Relaxed structures from a DFT study of an N vacancy near the interface of SiO2 on the polar faces of GaN

They can include metastable forms and reference structures, such as a clean host or a free molecule. Learned potentials proposed many of the starting structures, and made any amorphous part.

A periodic cell (Ga79H6N74O73Si33, charge +3), relaxed in r2SCAN:
265
Lattice="11.4786 0 0 -0.4415 11.4701 0 0.483 -0.349 25.1699" pbc="T T T"
N 2.292 8.858 0.423
N 8.459 7.223 0.481
N 4.589 11.12 0.584
N 9.402 4.17 0.692
N 3.192 5.751 0.706
N 0.103 6.486 0.697
N 5.404 8.036 0.653
N 1.879 0.466 0.834
N 1.008 3.474 0.839
N 10.703 9.569 0.815
N 7.722 10.353 0.837
N 10.313 1.19 0.889
N 7.21 1.911 0.873
N 4.079 2.724 0.944
N 6.243 4.9 0.861
Ga 8.061 5.451 1.149
Ga 1.853 7.086 1.235
Ga 10.252 7.747 1.223
Ga 4.056 9.363 1.18
Ga 3.702 0.873 1.311
Ga 11.133 4.747 1.34
Ga 4.945 6.263 1.294
Ga 7.194 8.556 1.29
Ga 1.02 10.098 1.289
Ga 6.753 0.097 1.351
Ga 8.986 2.425 1.416
Ga 5.858 3.117 1.434
Ga 2.749 4.011 1.418
Ga 0.559 1.706 1.475
Ga 9.453 10.895 1.472
N 8.103 5.514 3.225
N 1.887 7.054 3.243
N 10.244 7.784 3.235
N 4.083 9.323 3.209
N 6.746 0.121 3.331
N 3.67 0.896 3.316
N 11.146 4.727 3.315
N 4.955 6.288 3.295
N 7.18 8.535 3.267
N 1.015 10.076 3.266
N 0.576 1.683 3.408
N 8.946 2.441 3.384
N 5.857 3.17 3.422
N 2.763 3.987 3.364
Ga 6.313 4.993 3.394
N 9.411 10.851 3.407
Ga 1.9 0.378 3.94
Ga 9.383 4.234 3.93
Ga 3.191 5.778 3.92
Ga 0.109 6.53 3.878
Ga 8.506 7.281 3.904
Ga 5.407 8.075 3.893
Ga 2.337 8.826 3.91
Ga 10.74 9.551 3.923
Ga 7.635 10.318 3.946
Ga 4.535 11.086 3.93
Ga 10.289 1.168 4.01
Ga 7.199 1.886 3.975
Ga 4.059 2.676 3.966
Ga 0.993 3.471 3.978
N 1.874 0.376 5.906
N 7.184 1.894 5.927
N 4.053 2.69 5.934
N 1.003 3.452 5.918
N 9.358 4.232 5.9
N 3.217 5.753 5.887
N 0.103 6.516 5.868
N 8.487 7.28 5.889
N 5.425 8.056 5.889
N 2.342 8.829 5.888
N 10.742 9.567 5.887
N 7.637 10.303 5.916
N 4.542 11.104 5.912
N 10.276 1.166 5.964
Ga 11.19 4.718 6.54
Ga 1.849 7.061 6.509
Ga 10.296 7.83 6.546
Ga 6.763 0.068 6.581
Ga 3.602 0.85 6.568
Ga 0.583 1.665 6.577
Ga 8.945 2.435 6.561
Ga 2.733 3.987 6.585
Ga 7.184 8.552 6.603
Ga 4.078 9.36 6.584
Ga 1.002 10.084 6.589
Ga 9.412 10.822 6.554
Ga 5.763 2.845 6.675
Ga 8.395 5.607 6.728
Ga 4.707 6.531 6.716
N 1.926 7.041 8.431
N 6.756 0.135 8.529
N 3.638 0.898 8.509
N 0.604 1.663 8.527
N 8.916 2.445 8.474
N 5.836 3.223 8.505
N 2.705 4.006 8.51
N 11.131 4.709 8.473
N 10.253 7.793 8.489
N 4.123 9.312 8.545
N 9.431 10.802 8.498
N 8.03 5.505 8.569
N 4.977 6.276 8.557
N 7.189 8.554 8.55
N 1.012 10.087 8.561
Ga 10.274 1.157 9.043
Ga 0.149 6.517 9.025
Ga 4.008 2.716 9.115
Ga 7.186 1.923 9.186
Ga 0.958 3.444 9.227
Ga 9.389 4.185 9.181
Ga 3.17 5.757 9.232
Ga 2.33 8.795 9.174
Ga 10.745 9.542 9.243
Ga 7.679 10.345 9.202
Ga 4.537 11.129 9.167
Ga 1.898 0.391 9.269
Ga 6.255 4.979 9.265
Ga 8.513 7.316 9.255
Ga 5.461 8.062 9.272
N 10.227 1.181 10.909
N 0.223 6.52 10.877
N 3.985 2.76 10.975
N 7.12 1.956 11.104
N 9.354 4.203 11.089
N 3.22 5.764 11.128
N 2.373 8.796 11.11
N 7.738 10.364 11.134
N 4.53 11.151 11.132
N 0.891 3.426 11.232
N 6.214 4.953 11.24
N 8.505 7.27 11.193
N 1.929 0.41 11.301
N 5.477 8.057 11.252
N 10.785 9.482 11.267
Ga 11.107 4.847 11.645
Ga 4.116 9.348 11.557
Ga 6.799 0.155 11.743
Ga 8.924 2.411 11.706
Ga 10.352 7.587 11.723
Ga 9.535 10.908 11.72
Ga 3.751 1.049 11.803
Ga 0.422 1.56 11.763
Ga 5.715 3.116 11.776
Ga 2.708 3.995 11.834
Ga 8.013 5.45 11.795
Ga 1.885 7.004 11.823
Ga 7.269 8.62 11.931
Ga 1.091 10.037 11.948
Ga 4.911 6.266 11.991
O 10.607 6.063 13.057
O 10.978 0.35 13.195
O 4.887 2.034 13.218
H 1.651 6.921 13.324
O 8.921 1.966 13.449
H 2.737 3.93 13.351
O 6.198 11.266 13.464
O 8.175 5.3 13.569
O 7.415 8.915 13.711
O 1.485 9.783 13.675
O 4.826 6.354 13.795
Si 9.83 0.928 14.286
Si 9.595 5.58 14.267
Si 7.084 10.336 14.442
O 8.522 11.097 14.734
Si 4.97 2.43 14.839
O 6.069 3.642 14.859
O 10.156 4.233 14.923
O 3.191 8.082 14.851
Si 2.413 9.499 14.956
O 3.574 10.647 14.952
Si 3.946 6.674 15.127
O 3.513 2.917 15.329
O 2.829 5.489 15.31
O 9.635 6.829 15.283
O 10.589 1.685 15.483
O 5.455 1.201 15.748
O 0.989 3.512 15.669
O 6.117 10.239 15.744
Si 10.904 3.217 15.941
Si 2.499 4.03 15.939
O 7.383 5.853 16.022
Si 4.749 11.083 15.996
Si 6.784 4.327 16.16
O 1.571 9.553 16.315
Si 8.527 6.959 16.449
O 4.794 6.807 16.532
O 8.207 8.54 16.648
O 7.91 3.305 16.695
O 10.528 9.876 16.845
O 5.617 4.458 17.28
O 10.353 3.384 17.466
O 2.629 4.116 17.52
Si 0.514 9.591 17.514
Si 9.05 9.66 17.487
O 4.219 10.816 17.494
O 8.144 10.988 17.671
Si 5.274 5.949 17.851
O 9.125 6.483 17.872
Si 8.823 3.216 18.045
O 0.535 8.164 18.299
O 0.927 10.791 18.541
O 6.606 6.442 18.677
O 8.587 1.83 18.82
Si 2.756 4.876 18.922
O 4.065 5.838 18.91
Si 4.893 -0.175 19.025
Si 8.03 0.325 18.981
O 9.404 9.203 19.009
O 6.439 0.27 19.126
O 8.351 4.371 19.09
Si 8.135 5.979 19.058
O 1.463 5.802 19.214
O 4.014 1.162 19.308
Si 0.999 7.303 19.591
O 2.929 3.672 19.966
O 4.051 10.043 20.005
Si 1.208 -0.127 20.063
O 1.647 1.418 20.278
Si 3.127 2.111 20.284
O 2.266 8.055 20.257
O 8.166 11.091 20.333
Si 9.447 10.113 20.357
O 8.594 6.627 20.46
O 10.717 11.1 20.51
O 11.24 7.142 20.652
Si 2.882 9.39 20.926
O 1.714 10.499 21.068
Si 9.774 7.377 21.272
O 9.475 8.958 21.481
O 3.937 2.212 21.691
O 5.37 0.05 22.285
O 3.249 8.954 22.471
Si 4.827 1.468 22.78
O 9.672 6.752 22.809
O 5.736 8.957 23.361
O 11.058 4.571 23.524
O 2.312 5.031 23.549
O 1.109 7.646 23.501
O 6.047 2.217 23.582
O 9.75 2.205 23.614
O 4.915 4.448 23.56
O 6.974 6.545 23.643
O 1.126 1.213 23.732
O 8.355 4.415 23.715
Si 2.268 8.711 23.744
Ga 5.606 10.695 23.717
O 7.787 -0.238 23.818
O 4.278 6.9 23.777
O 8.29 8.637 23.82
O 9.92 10.637 23.826
O 3.718 0.987 23.944
Ga 6.601 3.971 23.91
Ga 0.744 5.898 23.875
Si 8.529 7.058 23.898
O 1.593 10.194 23.877
Si 9.804 3.741 24.031
Si 5.736 7.559 24.035
Ga 10.862 0.881 24.059
Si 3.756 5.385 24.068
Si 2.305 0.272 24.231
Si 8.447 10.168 24.224
H 7.682 1.51 25.014
H 1.502 3.072 24.984
H 11.131 9.344 24.967
H 4.613 2.398 25.095

A periodic cell (Ga79H6N74O73Si33, charge -1), relaxed in r2SCAN:
265
Lattice="11.4786 0 0 -0.4415 11.4701 0 0.483 -0.349 25.1699" pbc="T T T"
N 2.294 8.853 0.436
N 8.452 7.194 0.522
N 4.59 11.114 0.579
N 9.363 4.2 0.709
N 6.241 4.875 0.716
N 3.228 5.745 0.73
N 0.116 6.487 0.736
N 5.41 8.005 0.694
N 1.875 0.468 0.833
N 7.217 1.908 0.829
N 10.703 9.568 0.827
N 7.724 10.353 0.824
N 10.312 1.197 0.903
N 4.06 2.728 0.91
N 0.991 3.491 0.86
Ga 4.072 9.349 1.216
Ga 3.71 0.885 1.328
Ga 7.982 5.427 1.311
Ga 1.883 7.066 1.286
Ga 10.246 7.741 1.269
Ga 7.199 8.55 1.33
Ga 1.022 10.097 1.322
Ga 6.758 0.112 1.361
Ga 8.971 2.444 1.434
Ga 5.86 3.147 1.415
Ga 2.748 4.016 1.45
Ga 11.099 4.753 1.393
Ga 5.012 6.185 1.405
Ga 0.561 1.72 1.498
Ga 9.45 10.899 1.493
N 4.098 9.314 3.207
N 6.758 0.103 3.313
N 3.663 0.874 3.298
N 5.835 3.073 3.29
N 11.12 4.749 3.348
N 7.996 5.491 3.301
N 5.033 6.225 3.348
N 1.916 7.052 3.265
N 10.249 7.786 3.251
N 7.202 8.547 3.273
N 1.019 10.078 3.28
N 0.586 1.708 3.416
N 8.95 2.466 3.379
N 2.761 4.006 3.375
N 9.423 10.871 3.414
Ga 0.131 6.548 3.919
Ga 5.432 8.045 3.926
Ga 2.359 8.829 3.932
Ga 4.548 11.085 3.94
Ga 1.905 0.393 3.955
Ga 10.286 1.207 4.018
Ga 7.19 1.885 3.966
Ga 4.069 2.666 3.953
Ga 0.992 3.51 4.008
Ga 9.332 4.277 4.007
Ga 3.263 5.791 3.989
Ga 8.498 7.262 3.954
Ga 10.738 9.557 3.952
Ga 7.642 10.324 3.966
Ga 6.261 4.813 4.098
N 1.903 0.434 5.906
N 7.198 1.935 5.901
N 4.057 2.719 5.899
N 0.99 3.547 5.94
N 3.386 5.829 5.934
N 0.18 6.578 5.889
N 8.566 7.389 5.9
N 5.458 8.164 5.878
N 2.372 8.865 5.893
N 10.769 9.626 5.906
N 7.659 10.395 5.918
N 4.554 11.142 5.903
N 10.297 1.249 5.961
N 9.265 4.37 5.958
Ga 5.893 3.365 6.294
Ga 3.671 0.947 6.525
Ga 0.609 1.738 6.548
Ga 8.925 2.538 6.529
Ga 2.797 4.07 6.519
Ga 11.098 4.816 6.529
Ga 1.987 7.063 6.525
Ga 10.317 7.849 6.542
Ga 1.047 10.13 6.548
Ga 9.429 10.902 6.527
Ga 6.764 0.185 6.551
Ga 5.291 6.346 6.646
Ga 7.22 8.626 6.56
Ga 4.131 9.365 6.562
Ga 7.837 5.713 6.667
N 5.901 3.353 8.371
N 6.787 0.217 8.509
N 3.687 0.982 8.477
N 0.634 1.734 8.518
N 8.954 2.52 8.464
N 2.772 4.091 8.458
N 11.163 4.802 8.473
N 1.936 7.106 8.464
N 10.295 7.879 8.515
N 7.218 8.638 8.542
N 4.151 9.383 8.544
N 1.066 10.164 8.522
N 9.448 10.905 8.48
N 8.085 5.586 8.649
N 5.007 6.363 8.622
Ga 10.289 1.251 9.027
Ga 4.126 2.822 8.989
Ga 0.174 6.586 9.05
Ga 7.177 2.045 9.083
Ga 1.032 3.559 9.096
Ga 9.409 4.282 9.142
Ga 2.366 8.86 9.146
Ga 10.783 9.662 9.137
Ga 4.574 11.201 9.104
Ga 1.965 0.463 9.171
Ga 3.245 5.845 9.184
Ga 8.525 7.367 9.199
Ga 5.484 8.111 9.235
Ga 7.691 10.423 9.162
Ga 6.3 5.064 9.254
N 10.306 1.259 10.938
N 4.066 2.844 10.888
N 0.186 6.599 10.965
N 7.167 2.022 11.063
N 0.995 3.546 11.08
N 9.41 4.242 11.073
N 3.239 5.849 11.114
N 2.39 8.873 11.099
N 10.835 9.639 11.139
N 7.758 10.44 11.108
N 4.561 11.224 11.077
N 8.534 7.363 11.209
N 1.988 0.484 11.27
N 6.267 5.033 11.29
N 5.502 8.131 11.265
Ga 0.565 1.738 11.458
Ga 10.348 7.833 11.457
Ga 4.146 9.426 11.493
Ga 6.818 0.228 11.699
Ga 3.807 1.14 11.703
Ga 8.962 2.471 11.71
Ga 5.774 3.194 11.713
Ga 2.78 4.07 11.749
Ga 11.156 4.85 11.656
Ga 9.539 10.974 11.703
Ga 8.095 5.505 11.774
Ga 1.907 7.074 11.831
Ga 7.279 8.705 11.912
Ga 1.11 10.12 11.906
Ga 4.934 6.334 11.972
O 4.885 2.07 13.175
O 10.729 0.005 13.318
H 2.747 3.916 13.266
H 1.732 7 13.336
O 8.935 1.942 13.449
O 11.062 5.423 13.371
O 6.119 11.272 13.416
O 8.382 5.29 13.53
O 1.393 9.709 13.644
O 7.421 8.985 13.707
O 4.771 6.375 13.803
Si 9.734 0.83 14.318
Si 9.777 5.373 14.323
Si 6.972 10.365 14.44
Si 4.932 2.412 14.79
O 6.083 3.573 14.885
Si 2.307 9.464 14.935
O 3.418 10.66 14.943
O 3.146 8.078 14.965
O 8.271 11.207 14.963
Si 3.9 6.653 15.137
O 3.47 2.915 15.273
O 9.905 4.104 15.301
O 2.768 5.474 15.331
O 9.737 6.712 15.274
O 10.608 1.56 15.477
O 5.353 1.166 15.722
O 0.915 3.475 15.749
O 5.94 10.161 15.69
Si 2.444 3.997 15.918
O 7.433 5.72 16.025
Si 4.618 11.055 15.964
Si 10.852 3.056 16.055
Si 6.808 4.212 16.195
O 1.446 9.527 16.289
Si 8.598 6.822 16.409
O 4.775 6.726 16.546
O 8.206 8.394 16.628
O 7.85 3.14 16.804
O 10.432 9.856 16.89
O 5.621 4.379 17.296
O 2.662 4.043 17.499
Si 0.434 9.57 17.515
Si 8.954 9.555 17.493
O 4.115 10.783 17.476
O 10.341 3.083 17.617
O 7.993 10.841 17.725
Si 5.272 5.866 17.853
O 9.148 6.36 17.867
Si 8.784 3.052 18.135
O 0.481 8.155 18.328
O 0.878 10.779 18.523
O 6.616 6.35 18.676
O 8.483 1.691 18.938
Si 2.735 4.812 18.898
O 4.069 5.741 18.927
Si 4.772 -0.219 19.01
Si 7.913 0.187 19.041
O 9.311 9.085 19.013
O 8.356 4.271 19.131
O 1.444 5.763 19.117
Si 8.149 5.883 19.057
O 6.322 0.18 19.166
O 3.913 1.136 19.256
Si 0.966 7.239 19.578
O 2.809 3.611 19.961
O 3.908 10.019 19.996
Si 1.12 -0.196 20.062
O 1.6 1.327 20.337
Si 3.065 2.058 20.294
O 2.249 7.952 20.254
Si 9.376 10.01 20.352
O 8.045 10.92 20.375
O 10.598 11.068 20.419
O 8.597 6.549 20.454
O 11.226 7.027 20.644
Si 2.79 9.312 20.944
O 1.546 10.343 21.053
Si 9.771 7.282 21.298
O 9.515 8.874 21.476
O 3.946 2.163 21.641
O 5.356 0.014 22.304
O 3.217 8.908 22.464
Si 4.834 1.452 22.774
O 9.657 6.7 22.829
O 5.734 8.937 23.401
O 6.047 2.231 23.522
O 4.907 4.457 23.501
O 1.105 7.634 23.515
O 9.775 2.223 23.627
O 8.364 4.4 23.609
O 11.07 4.57 23.552
O 2.325 5.035 23.581
O 1.116 1.183 23.711
O 6.973 6.547 23.656
O 7.795 -0.281 23.762
O 4.276 6.9 23.802
O 8.343 8.611 23.818
Si 2.273 8.688 23.789
O 9.918 10.645 23.807
Ga 5.602 10.68 23.759
O 3.696 1 23.912
Ga 6.601 4.001 23.942
Si 8.531 7.023 23.95
O 1.626 10.188 23.867
Ga 0.758 5.886 23.951
Ga 10.854 0.887 24.105
Si 9.786 3.764 24.055
Si 3.777 5.376 24.105
Si 5.736 7.542 24.096
Si 2.301 0.268 24.245
Si 8.455 10.148 24.226
H 7.722 1.501 24.975
H 1.481 3.105 25.005
H 11.131 9.336 24.98
H 4.549 2.409 25.064

A periodic cell (Ga79H6N74O73Si33, charge -4, net moment 1 μB), relaxed in r2SCAN:
265
Lattice="11.4786 0 0 -0.4415 11.4701 0 0.483 -0.349 25.1699" pbc="T T T"
N 2.318 8.899 0.414
N 8.486 7.294 0.461
N 9.421 4.215 0.618
N 4.617 11.17 0.599
N 6.285 4.944 0.692
N 3.243 5.774 0.675
N 0.134 6.525 0.687
N 5.435 8.078 0.656
N 1.919 0.518 0.842
N 1.044 3.514 0.821
N 10.736 9.627 0.806
N 7.738 10.421 0.811
N 10.335 1.241 0.882
N 7.204 2 0.897
N 4.173 2.784 0.97
Ga 8.07 5.497 1.21
Ga 4.097 9.399 1.235
Ga 1.903 7.101 1.261
Ga 10.279 7.793 1.258
Ga 7.215 8.609 1.334
Ga 1.053 10.144 1.336
Ga 6.78 0.187 1.41
Ga 3.756 0.951 1.378
Ga 8.993 2.491 1.429
Ga 2.799 4.039 1.435
Ga 11.146 4.781 1.35
Ga 5.027 6.254 1.361
Ga 0.584 1.759 1.506
Ga 9.472 10.941 1.496
Ga 5.928 3.301 1.596
N 8.194 5.575 3.116
N 1.916 7.099 3.213
N 10.288 7.845 3.222
N 4.118 9.369 3.21
N 6.776 0.196 3.348
N 3.718 0.955 3.328
N 2.8 4.018 3.348
N 11.199 4.768 3.285
N 4.999 6.312 3.259
N 7.209 8.594 3.262
N 1.05 10.127 3.274
N 0.604 1.725 3.406
N 8.974 2.487 3.358
N 9.435 10.897 3.402
N 5.924 3.327 3.49
Ga 9.413 4.295 3.939
Ga 3.251 5.82 3.941
Ga 0.143 6.573 3.901
Ga 8.536 7.3 3.929
Ga 5.436 8.06 3.947
Ga 2.375 8.855 3.931
Ga 1.947 0.438 3.974
Ga 10.301 1.226 4.031
Ga 4.148 2.756 4.04
Ga 1.038 3.524 4.005
Ga 10.763 9.595 3.962
Ga 7.647 10.368 3.99
Ga 4.571 11.127 3.978
Ga 7.205 1.998 4.063
Ga 6.47 5.182 4.174
N 1.912 0.417 5.902
N 1.023 3.486 5.92
N 9.472 4.236 5.867
N 3.143 5.803 5.854
N 0.124 6.574 5.855
N 8.529 7.308 5.879
N 5.429 7.992 5.894
N 2.365 8.859 5.873
N 10.758 9.597 5.901
N 7.632 10.354 5.925
N 4.564 11.096 5.918
N 10.293 1.192 5.953
N 7.163 2 5.977
N 4.096 2.701 5.954
Ga 7.941 5.404 6.379
Ga 2.788 4.019 6.536
Ga 11.181 4.777 6.526
Ga 5.008 6.025 6.548
Ga 1.897 7.079 6.518
Ga 10.263 7.814 6.542
Ga 6.758 0.197 6.58
Ga 3.681 0.921 6.563
Ga 0.601 1.7 6.565
Ga 8.945 2.494 6.557
Ga 7.178 8.538 6.558
Ga 4.148 9.289 6.573
Ga 1.043 10.118 6.561
Ga 9.412 10.863 6.551
Ga 5.847 3.507 6.663
N 1.92 7.074 8.448
N 6.779 0.163 8.524
N 3.664 0.923 8.5
N 0.626 1.698 8.502
N 8.963 2.465 8.487
N 2.766 4.043 8.463
N 11.156 4.766 8.459
N 8.033 5.523 8.503
N 10.274 7.832 8.502
N 7.197 8.588 8.518
N 4.14 9.336 8.515
N 1.051 10.127 8.51
N 9.44 10.874 8.49
N 5.875 3.226 8.62
N 5.004 6.312 8.561
Ga 10.318 1.217 9.105
Ga 4.07 2.745 9.073
Ga 1.019 3.505 9.13
Ga 9.379 4.253 9.115
Ga 0.166 6.546 9.051
Ga 8.485 7.286 9.136
Ga 10.774 9.62 9.132
Ga 4.556 11.129 9.149
Ga 1.927 0.429 9.231
Ga 7.202 1.958 9.167
Ga 3.24 5.806 9.172
Ga 5.447 8.064 9.241
Ga 2.372 8.832 9.165
Ga 7.679 10.362 9.159
Ga 6.282 5.021 9.254
N 10.34 1.218 10.999
N 4.011 2.789 10.96
N 0.164 6.561 10.964
N 7.186 1.965 11.127
N 0.995 3.533 11.052
N 9.391 4.204 11.059
N 3.238 5.816 11.096
N 2.38 8.821 11.071
N 10.816 9.597 11.12
N 7.738 10.383 11.098
N 4.561 11.166 11.079
N 1.963 0.425 11.247
N 8.512 7.301 11.172
N 5.495 8.072 11.221
N 6.254 4.989 11.301
Ga 10.319 7.799 11.415
Ga 11.158 4.798 11.631
Ga 6.788 0.161 11.694
Ga 3.771 1.044 11.694
Ga 8.989 2.407 11.739
Ga 5.756 3.135 11.693
Ga 9.522 10.93 11.697
Ga 2.737 4.048 11.761
Ga 8.079 5.456 11.765
Ga 1.905 7.059 11.796
Ga 0.576 1.753 11.865
Ga 4.927 6.321 11.944
Ga 7.239 8.649 11.875
Ga 4.121 9.374 11.867
Ga 1.124 10.068 11.858
O 4.881 2.026 13.201
H 2.719 3.995 13.289
H 1.746 6.931 13.305
O 11.059 5.345 13.37
O 10.121 11.244 13.405
O 6.608 -0.144 13.451
O 8.947 1.902 13.503
O 8.372 5.25 13.537
O 1.337 9.654 13.633
O 7.392 8.972 13.688
O 4.735 6.345 13.807
Si 9.776 5.316 14.308
Si 9.681 0.74 14.357
Si 6.942 10.337 14.441
Si 4.926 2.369 14.788
O 6.071 3.54 14.914
Si 2.268 9.434 14.903
O 3.106 8.051 15.042
O 3.334 10.667 14.997
Si 3.873 6.63 15.132
O 8.193 11.178 15.09
O 3.473 2.883 15.302
O 9.895 4.066 15.325
O 9.733 6.663 15.269
O 2.746 5.449 15.374
O 10.583 1.483 15.513
O 5.871 10.095 15.666
O 5.338 1.135 15.754
O 0.905 3.421 15.778
Si 2.432 3.956 15.914
Si 10.839 2.99 16.042
O 7.42 5.691 16.045
Si 4.582 11.024 15.957
Si 6.798 4.179 16.206
O 1.383 9.498 16.261
Si 8.592 6.795 16.389
O 4.769 6.688 16.55
O 8.19 8.369 16.61
O 7.842 3.113 16.825
O 10.384 9.886 16.908
O 5.629 4.346 17.33
O 2.655 3.997 17.507
Si 0.399 9.583 17.491
Si 8.899 9.554 17.471
O 4.12 10.763 17.496
O 10.339 3.04 17.623
O 7.915 10.816 17.748
Si 5.267 5.84 17.851
O 9.141 6.354 17.86
Si 8.789 3.031 18.14
O 0.439 8.181 18.338
O 0.876 10.795 18.489
O 6.608 6.33 18.691
Si 2.719 4.798 18.881
O 4.063 5.713 18.932
Si 4.748 -0.199 19.009
O 8.476 1.677 18.959
Si 8.149 5.872 19.049
O 9.25 9.073 18.994
Si 7.878 0.184 19.061
O 8.372 4.261 19.135
O 1.436 5.772 19.068
O 6.29 0.212 19.215
O 3.887 1.161 19.233
Si 0.962 7.242 19.55
Si 1.097 -0.202 20.03
O 2.756 3.618 19.974
O 3.87 10.058 20.01
O 2.259 7.943 20.215
O 1.598 1.307 20.35
Si 3.049 2.067 20.292
Si 9.357 10.011 20.318
O 10.562 11.091 20.342
O 8.608 6.551 20.441
O 8.018 10.907 20.389
O 11.24 7.004 20.632
Si 2.76 9.309 20.93
O 1.475 10.293 21.021
Si 9.786 7.289 21.276
O 9.564 8.886 21.436
O 3.952 2.179 21.623
O 5.326 0.046 22.345
O 3.208 8.909 22.434
Si 4.837 1.503 22.786
O 9.66 6.755 22.814
O 5.729 9.008 23.371
O 6.069 2.273 23.502
O 9.851 2.262 23.512
O 4.938 4.503 23.459
O 11.084 4.637 23.459
O 2.352 5.117 23.499
O 1.1 7.708 23.509
O 8.377 4.393 23.553
O 7.004 6.628 23.624
O 1.153 1.222 23.703
O 8.34 8.719 23.749
O 7.798 -0.189 23.766
O 4.313 6.944 23.768
Si 2.291 8.738 23.79
O 1.705 10.264 23.84
Ga 5.614 10.742 23.802
O 9.926 10.711 23.774
O 3.712 1.124 23.948
Ga 0.775 5.937 23.918
Si 8.547 7.142 23.924
Si 9.823 3.794 23.98
Ga 6.622 4.032 23.956
Ga 10.888 0.94 24.1
Si 3.802 5.421 24.064
Si 5.758 7.613 24.071
Si 8.462 10.239 24.221
Si 2.345 0.334 24.267
H 7.629 1.629 25.044
H 1.537 3.101 24.97
H 11.165 9.394 24.96
H 4.761 2.452 25.128
